Relaxed structures from a DFT study of the aqueous cleavage of the Si-Si bond of Si(SiH3)2(OH)-SiH3 (a cluster model of silicon) by HF with acetic acid; 3 further explicit waters, its parts already together

They can include metastable forms and fragments. Learned potentials proposed many of the starting structures.

The reactants' complex (2 C, 1 F, 21 H, 6 O and 4 Si atoms, singlet), relaxed in B3LYP-D4 in a continuum of water:
34
pbc="F F F"
O 1.521 -0.385 1.319
Si 2.259 0.209 -0.064
Si 3.327 -1.608 -1.101
Si 0.672 1.137 -1.536
Si 3.842 1.862 0.49
F -2.441 0.298 2.16
C -3.52 0.715 -2.468
C -3.156 0.137 -1.133
O -3.031 1.036 -0.183
O -2.995 -1.075 -0.954
O -2.257 -1.993 1.365
O -0.054 1.263 2.643
O 0.188 -2.724 1.297
H 0.939 0.252 1.834
H 4.294 -2.255 -0.174
H 2.34 -2.629 -1.541
H 4.067 -1.116 -2.293
H -0.317 0.114 -1.965
H -0.061 2.26 -0.893
H 1.365 1.659 -2.745
H 4.901 1.316 1.381
H 4.485 2.379 -0.748
H 3.188 3.002 1.191
H -2.3 -1.059 1.833
H -3.55 -0.069 -3.234
H -4.504 1.204 -2.392
H -2.788 1.489 -2.744
H -2.795 0.671 0.739
H -2.527 -1.751 0.419
H -1.272 -2.303 1.349
H -0.013 2.156 2.268
H -0.979 0.946 2.467
H 0.729 -1.891 1.34
H 0.445 -3.246 2.073

The products' complex (2 C, 1 F, 21 H, 6 O and 4 Si atoms, singlet), relaxed in B3LYP-D4 in a continuum of water:
34
pbc="F F F"
O 0.467 -2.171 0.066
Si 1.326 -1.732 1.393
Si 2.577 0.246 1.093
Si -0.124 -1.793 3.258
Si -2.02 1.291 1.35
F 2.456 -2.899 1.655
C 0.572 3.436 -1.334
C 0.311 2.034 -1.8
O -0.959 1.69 -1.762
O 1.207 1.275 -2.174
O -2.256 -2.32 -0.409
O -1.608 -0.699 -2.548
O 1.098 -1.411 -2.369
H 0.773 -1.916 -0.856
H 1.687 1.424 0.967
H 3.444 0.426 2.288
H 3.44 0.141 -0.112
H -1.521 -2.047 2.822
H 0.299 -2.869 4.193
H -0.07 -0.493 3.974
H -1.563 2.695 1.234
H -2.487 1.044 2.738
H -3.137 1.035 0.41
H -1.321 -2.31 -0.103
H 0.333 3.498 -0.26
H -0.092 4.137 -1.86
H 1.622 3.707 -1.494
H -0.899 0.372 1.054
H -2.772 -1.982 0.339
H -1.966 -1.211 -1.782
H -0.754 -1.138 -2.737
H -1.144 0.732 -2.069
H 1.881 -1.766 -2.816
H 1.204 -0.425 -2.345

An intermediate (2 C, 1 F, 21 H, 6 O and 4 Si atoms, singlet), relaxed in B3LYP-D4 in a continuum of water:
34
pbc="F F F"
O -0.603 0.186 -2.085
Si -1.672 0.585 -0.777
Si -0.84 1.526 1.214
Si -3.968 0.068 -0.842
Si -2.135 2.85 -1.689
F -1.31 -1.11 -0.223
C 3.456 0.876 2.591
C 2.688 -0.026 1.673
O 2.51 0.241 0.481
O 2.2 -1.098 2.253
O 1.674 -0.872 -1.696
O 0.493 -2.597 0.96
O 1.597 -3.409 -1.374
H -0.477 0.88 -2.748
H -0.264 0.574 2.204
H -1.961 2.236 1.897
H 0.202 2.557 0.94
H -4.77 1.269 -0.468
H -4.365 -0.282 -2.238
H -4.424 -1.056 0.027
H -3.111 2.9 -2.829
H -0.935 3.592 -2.206
H -2.729 3.76 -0.658
H 1.161 -3.349 -0.488
H 4.097 1.555 2.017
H 4.046 0.29 3.31
H 2.725 1.472 3.163
H 0.965 -3.87 -1.947
H 1.629 -1.898 -1.64
H 1.974 -0.522 -0.794
H -0.218 -2.031 0.563
H 0.053 -3.164 1.612
H 0.729 -0.491 -1.866
H 1.581 -1.644 1.664
